Relaxed structures from a DFT study of cyclo[C(CH2CH3)CH2CH2CH2CH2CH] adsorbed on Mo(111)

They can include metastable forms and reference structures, such as a clean host or a free molecule. Learned potentials proposed many of the starting structures, and made any amorphous part.

A slab (C8H14Mo84), relaxed in rev-vdW-DF2 with the first 42 atoms held:
106
Lattice="11.7814 0 0 -5.8907 10.203 0 0 0 27.5" pbc="T T F"
Mo 9.257 0.486 6
Mo 1.683 1.943 6
Mo 5.891 3.401 6
Mo -1.683 4.859 6
Mo 2.525 6.316 6
Mo 6.732 7.774 6
Mo -0.841 9.231 6
Mo 6.732 0.972 6.909
Mo -0.841 2.429 6.909
Mo 3.366 3.887 6.909
Mo 7.574 5.344 6.909
Mo 0 6.802 6.909
Mo 4.208 8.26 6.909
Mo -3.366 9.717 6.909
Mo 0 0 7.818
Mo 4.208 1.458 7.818
Mo 8.415 2.915 7.818
Mo 0.842 4.373 7.818
Mo 5.049 5.83 7.818
Mo -2.525 7.288 7.818
Mo 1.683 8.745 7.818
Mo 9.257 0.486 8.727
Mo 1.683 1.943 8.727
Mo 5.891 3.401 8.727
Mo -1.683 4.859 8.727
Mo 2.525 6.316 8.727
Mo 6.732 7.774 8.727
Mo -0.841 9.231 8.727
Mo 6.732 0.972 9.636
Mo -0.841 2.429 9.636
Mo 3.366 3.887 9.636
Mo 7.574 5.344 9.636
Mo 0 6.802 9.636
Mo 4.208 8.26 9.636
Mo -3.366 9.717 9.636
Mo 0 0 10.545
Mo 4.208 1.458 10.545
Mo 8.415 2.915 10.545
Mo 0.842 4.373 10.545
Mo 5.049 5.83 10.545
Mo -2.525 7.288 10.545
Mo 1.683 8.745 10.545
Mo 9.258 0.479 11.469
Mo 1.683 1.944 11.466
Mo 5.89 3.403 11.468
Mo -1.681 4.856 11.467
Mo 2.528 6.315 11.469
Mo 6.731 7.772 11.461
Mo -0.843 9.232 11.46
Mo 6.735 0.96 12.397
Mo -0.842 2.415 12.4
Mo 3.368 3.885 12.392
Mo 7.572 5.336 12.391
Mo 0.008 6.798 12.392
Mo 4.206 8.252 12.392
Mo -3.376 9.713 12.384
Mo 4.201 1.454 13.288
Mo 8.414 2.912 13.289
Mo 0.833 4.369 13.295
Mo 5.033 5.863 13.31
Mo -2.521 7.285 13.291
Mo 1.692 8.73 13.283
Mo 5.881 10.178 13.287
Mo 9.257 0.466 14.239
Mo 6.723 7.771 14.237
Mo -0.852 9.231 14.247
Mo 1.672 1.939 14.259
Mo 5.879 3.403 14.272
Mo -1.688 4.857 14.275
Mo 2.524 6.328 14.266
Mo 6.734 0.952 15.012
Mo -0.845 2.405 15.028
Mo 3.358 3.886 15.019
Mo 7.574 5.351 15.016
Mo 0.015 6.813 15.025
Mo -3.396 9.71 15.016
Mo 4.184 8.32 15.194
Mo 4.193 1.454 15.731
Mo 8.395 2.925 15.729
Mo 0.835 4.357 15.739
Mo -2.516 7.285 15.735
Mo 5.09 5.721 15.765
Mo 1.664 8.7 15.831
Mo 5.916 10.147 15.842
H 11.08 0.928 17.395
C 3.279 8.566 17.464
C 4.767 8.878 17.516
H 1.33 9.78 17.512
H 8.771 1.325 17.63
H 5.258 6.763 17.698
H 3.104 7.543 17.834
H 6.641 7.843 17.901
C 11.05 0.019 18.138
C 2.28 9.518 18.135
C 5.573 7.741 18.155
C 8.692 0.689 18.542
H -5.604 10.15 18.563
H 1.838 9.005 19.007
C 10.071 0.596 19.169
H 7.965 1.179 19.208
H 10.421 1.592 19.488
C 5.394 7.569 19.668
H 4.331 7.462 19.937
H 5.924 6.671 20.017
H 4.158 10.152 20.063
H 5.802 8.43 20.218

A slab (C8H14Mo84), relaxed in rev-vdW-DF2 with the first 42 atoms held:
106
Lattice="11.7814 0 0 -5.8907 10.203 0 0 0 27.5" pbc="T T F"
Mo 9.257 0.486 6
Mo 1.683 1.943 6
Mo 5.891 3.401 6
Mo -1.683 4.859 6
Mo 2.525 6.316 6
Mo 6.732 7.774 6
Mo -0.841 9.231 6
Mo 6.732 0.972 6.909
Mo -0.841 2.429 6.909
Mo 3.366 3.887 6.909
Mo 7.574 5.344 6.909
Mo 0 6.802 6.909
Mo 4.208 8.26 6.909
Mo -3.366 9.717 6.909
Mo 0 0 7.818
Mo 4.208 1.458 7.818
Mo 8.415 2.915 7.818
Mo 0.842 4.373 7.818
Mo 5.049 5.83 7.818
Mo -2.525 7.288 7.818
Mo 1.683 8.745 7.818
Mo 9.257 0.486 8.727
Mo 1.683 1.943 8.727
Mo 5.891 3.401 8.727
Mo -1.683 4.859 8.727
Mo 2.525 6.316 8.727
Mo 6.732 7.774 8.727
Mo -0.841 9.231 8.727
Mo 6.732 0.972 9.636
Mo -0.841 2.429 9.636
Mo 3.366 3.887 9.636
Mo 7.574 5.344 9.636
Mo 0 6.802 9.636
Mo 4.208 8.26 9.636
Mo -3.366 9.717 9.636
Mo 0 0 10.545
Mo 4.208 1.458 10.545
Mo 8.415 2.915 10.545
Mo 0.842 4.373 10.545
Mo 5.049 5.83 10.545
Mo -2.525 7.288 10.545
Mo 1.683 8.745 10.545
Mo 9.258 0.484 11.464
Mo 1.682 1.946 11.468
Mo 5.891 3.4 11.463
Mo -1.679 4.864 11.471
Mo 2.524 6.314 11.465
Mo 6.734 7.775 11.46
Mo -0.841 9.222 11.47
Mo 6.728 0.957 12.392
Mo -0.84 2.431 12.39
Mo 3.361 3.884 12.39
Mo 7.582 5.344 12.392
Mo 0.009 6.793 12.394
Mo 4.2 8.253 12.388
Mo -3.365 9.705 12.393
Mo 4.201 1.458 13.289
Mo 8.409 2.911 13.286
Mo 0.825 4.41 13.302
Mo 5.049 5.829 13.289
Mo -2.505 7.279 13.31
Mo 1.671 8.714 13.294
Mo 5.885 10.2 13.289
Mo 9.243 0.468 14.244
Mo -0.841 9.222 14.244
Mo 1.666 1.958 14.267
Mo 5.892 3.403 14.255
Mo -1.67 4.86 14.259
Mo 2.514 6.303 14.252
Mo 6.721 7.773 14.254
Mo 6.722 0.96 15.007
Mo -0.857 2.411 15.012
Mo 3.375 3.884 15.015
Mo 7.582 5.342 15.014
Mo 4.178 8.249 15.02
Mo -3.37 9.703 15.021
Mo -0.033 6.85 15.226
Mo 4.185 1.469 15.73
Mo 8.399 2.888 15.729
Mo 5.075 5.824 15.736
Mo 5.874 10.193 15.736
Mo 0.867 4.266 15.818
Mo -2.572 7.284 15.801
Mo 1.703 8.718 15.844
H 0.924 9.905 17.21
H -0.507 4.171 17.313
H 1.952 5.107 17.273
C -0.847 7.096 17.393
C 0.548 7.654 17.569
H -1.584 7.926 17.599
C 0.689 9.106 18.045
H -1.345 9.91 18.015
H -2.176 5.533 18.133
C -0.154 4.79 18.211
C 1.311 5.278 18.211
C -1.163 5.929 18.332
H 2.488 7.076 18.361
C 1.431 6.774 18.464
H 1.57 9.166 18.707
C -0.504 9.778 18.72
H -0.299 4.059 19.022
H 1.894 4.717 18.957
H 5.673 0.573 19.086
H -1.17 6.289 19.381
H 1.158 6.965 19.524
H -0.865 9.183 19.574

A slab (C8H14Mo84), relaxed in rev-vdW-DF2 with the first 42 atoms held:
106
Lattice="11.7814 0 0 -5.8907 10.203 0 0 0 27.5" pbc="T T F"
Mo 9.257 0.486 6
Mo 1.683 1.943 6
Mo 5.891 3.401 6
Mo -1.683 4.859 6
Mo 2.525 6.316 6
Mo 6.732 7.774 6
Mo -0.841 9.231 6
Mo 6.732 0.972 6.909
Mo -0.841 2.429 6.909
Mo 3.366 3.887 6.909
Mo 7.574 5.344 6.909
Mo 0 6.802 6.909
Mo 4.208 8.26 6.909
Mo -3.366 9.717 6.909
Mo 0 0 7.818
Mo 4.208 1.458 7.818
Mo 8.415 2.915 7.818
Mo 0.842 4.373 7.818
Mo 5.049 5.83 7.818
Mo -2.525 7.288 7.818
Mo 1.683 8.745 7.818
Mo 9.257 0.486 8.727
Mo 1.683 1.943 8.727
Mo 5.891 3.401 8.727
Mo -1.683 4.859 8.727
Mo 2.525 6.316 8.727
Mo 6.732 7.774 8.727
Mo -0.841 9.231 8.727
Mo 6.732 0.972 9.636
Mo -0.841 2.429 9.636
Mo 3.366 3.887 9.636
Mo 7.574 5.344 9.636
Mo 0 6.802 9.636
Mo 4.208 8.26 9.636
Mo -3.366 9.717 9.636
Mo 0 0 10.545
Mo 4.208 1.458 10.545
Mo 8.415 2.915 10.545
Mo 0.842 4.373 10.545
Mo 5.049 5.83 10.545
Mo -2.525 7.288 10.545
Mo 1.683 8.745 10.545
Mo 9.255 0.488 11.463
Mo 1.683 1.944 11.465
Mo 5.895 3.406 11.472
Mo -1.683 4.862 11.462
Mo 2.527 6.318 11.462
Mo 6.734 7.769 11.47
Mo -0.844 9.23 11.467
Mo 6.734 0.973 12.395
Mo -0.845 2.429 12.389
Mo 3.372 3.888 12.393
Mo 7.578 5.34 12.386
Mo -0.006 6.801 12.388
Mo 4.209 8.25 12.397
Mo -3.369 9.707 12.395
Mo 11.772 0.007 13.292
Mo 4.202 1.455 13.29
Mo 8.413 2.935 13.286
Mo 0.845 4.368 13.292
Mo 5.067 5.828 13.304
Mo -2.554 7.257 13.312
Mo 1.678 8.748 13.287
Mo 5.898 3.404 14.246
Mo -1.686 4.854 14.233
Mo 9.247 0.492 14.253
Mo 1.68 1.944 14.279
Mo 2.515 6.324 14.26
Mo 6.723 7.762 14.255
Mo -0.856 9.222 14.27
Mo 6.731 0.98 15.02
Mo -0.869 2.446 15.024
Mo 3.381 3.898 15.025
Mo -0.007 6.792 15.014
Mo 4.202 8.258 15.018
Mo -3.383 9.708 15.018
Mo 7.546 5.298 15.193
Mo 11.762 0.017 15.732
Mo 4.2 1.437 15.73
Mo 0.852 4.373 15.738
Mo 1.666 8.742 15.733
Mo 8.446 2.928 15.835
Mo 5.026 5.814 15.81
Mo -2.461 7.369 15.78
H 7.216 2.436 17.41
H 5.769 4.531 17.449
C 6.596 5.293 17.362
H -2.135 5.914 17.367
C 7.904 4.563 17.51
H -3.889 7.83 17.748
H 5.527 7.16 17.833
C 7.769 3.161 18.123
C -2.74 5.366 18.147
H 8.782 2.733 18.294
C 6.29 6.478 18.287
H -1.979 4.671 18.543
C 7.521 7.291 18.657
H 5.821 6.097 19.215
C -3.169 6.38 19.209
H 5.933 3.397 19.287
C 6.959 3.023 19.418
H -4.525 8.087 19.371
H -2.292 6.97 19.525
H 6.898 1.966 19.718
H 8.234 5.859 20.106
H 7.433 3.589 20.233

A slab (C8H14Mo84), relaxed in rev-vdW-DF2 with the first 42 atoms held:
106
Lattice="11.7814 0 0 -5.8907 10.203 0 0 0 27.5" pbc="T T F"
Mo 9.257 0.486 6
Mo 1.683 1.943 6
Mo 5.891 3.401 6
Mo -1.683 4.859 6
Mo 2.525 6.316 6
Mo 6.732 7.774 6
Mo -0.841 9.231 6
Mo 6.732 0.972 6.909
Mo -0.841 2.429 6.909
Mo 3.366 3.887 6.909
Mo 7.574 5.344 6.909
Mo 0 6.802 6.909
Mo 4.208 8.26 6.909
Mo -3.366 9.717 6.909
Mo 0 0 7.818
Mo 4.208 1.458 7.818
Mo 8.415 2.915 7.818
Mo 0.842 4.373 7.818
Mo 5.049 5.83 7.818
Mo -2.525 7.288 7.818
Mo 1.683 8.745 7.818
Mo 9.257 0.486 8.727
Mo 1.683 1.943 8.727
Mo 5.891 3.401 8.727
Mo -1.683 4.859 8.727
Mo 2.525 6.316 8.727
Mo 6.732 7.774 8.727
Mo -0.841 9.231 8.727
Mo 6.732 0.972 9.636
Mo -0.841 2.429 9.636
Mo 3.366 3.887 9.636
Mo 7.574 5.344 9.636
Mo 0 6.802 9.636
Mo 4.208 8.26 9.636
Mo -3.366 9.717 9.636
Mo 0 0 10.545
Mo 4.208 1.458 10.545
Mo 8.415 2.915 10.545
Mo 0.842 4.373 10.545
Mo 5.049 5.83 10.545
Mo -2.525 7.288 10.545
Mo 1.683 8.745 10.545
Mo 9.261 0.485 11.464
Mo 1.683 1.943 11.467
Mo 5.889 3.401 11.463
Mo -1.682 4.861 11.466
Mo 2.528 6.322 11.472
Mo 6.73 7.777 11.465
Mo -0.841 9.23 11.463
Mo 6.736 0.958 12.387
Mo -0.84 2.424 12.39
Mo 3.369 3.89 12.398
Mo 7.569 5.345 12.39
Mo 0.007 6.801 12.399
Mo 4.208 8.258 12.391
Mo -3.371 9.714 12.389
Mo 4.207 1.453 13.287
Mo 8.407 2.92 13.29
Mo 0.839 4.373 13.288
Mo 5.048 5.849 13.281
Mo -2.525 7.284 13.294
Mo 1.701 8.751 13.291
Mo 5.866 10.174 13.312
Mo 9.25 0.481 14.23
Mo 2.529 6.331 14.248
Mo 1.677 1.931 14.268
Mo 5.884 3.396 14.251
Mo -1.695 4.857 14.273
Mo 6.712 7.771 14.258
Mo -0.845 9.222 14.26
Mo 6.734 0.95 15.014
Mo -0.856 2.423 15.012
Mo 3.369 3.897 15.016
Mo 7.544 5.349 15.024
Mo 0.008 6.803 15.027
Mo -3.372 9.706 15.018
Mo 4.157 8.216 15.2
Mo 4.197 1.442 15.73
Mo 8.401 2.922 15.737
Mo 0.82 4.353 15.728
Mo -2.524 7.287 15.739
Mo 0.068 0.091 15.767
Mo 5.078 5.84 15.823
Mo 1.708 8.794 15.843
H 1.297 7.566 17.369
H 4.309 5.008 17.487
C 4.407 7.311 17.451
C 3.389 8.447 17.53
H 8.552 0.992 17.583
H 2.052 5.414 17.748
H 4.948 9.96 17.75
H 5.381 7.674 17.816
C 4.108 5.964 18.13
C 2.033 8.065 18.126
C 4.01 9.64 18.28
C 9.052 0.678 18.522
H 1.516 8.964 18.505
C 2.68 5.722 18.615
H 9.68 1.509 18.875
H 4.82 5.829 18.96
C 2.074 6.981 19.209
H 8.268 0.508 19.276
H 2.671 4.88 19.325
H 4.397 9.278 19.256
H 1.052 6.785 19.575
H 2.67 7.341 20.067
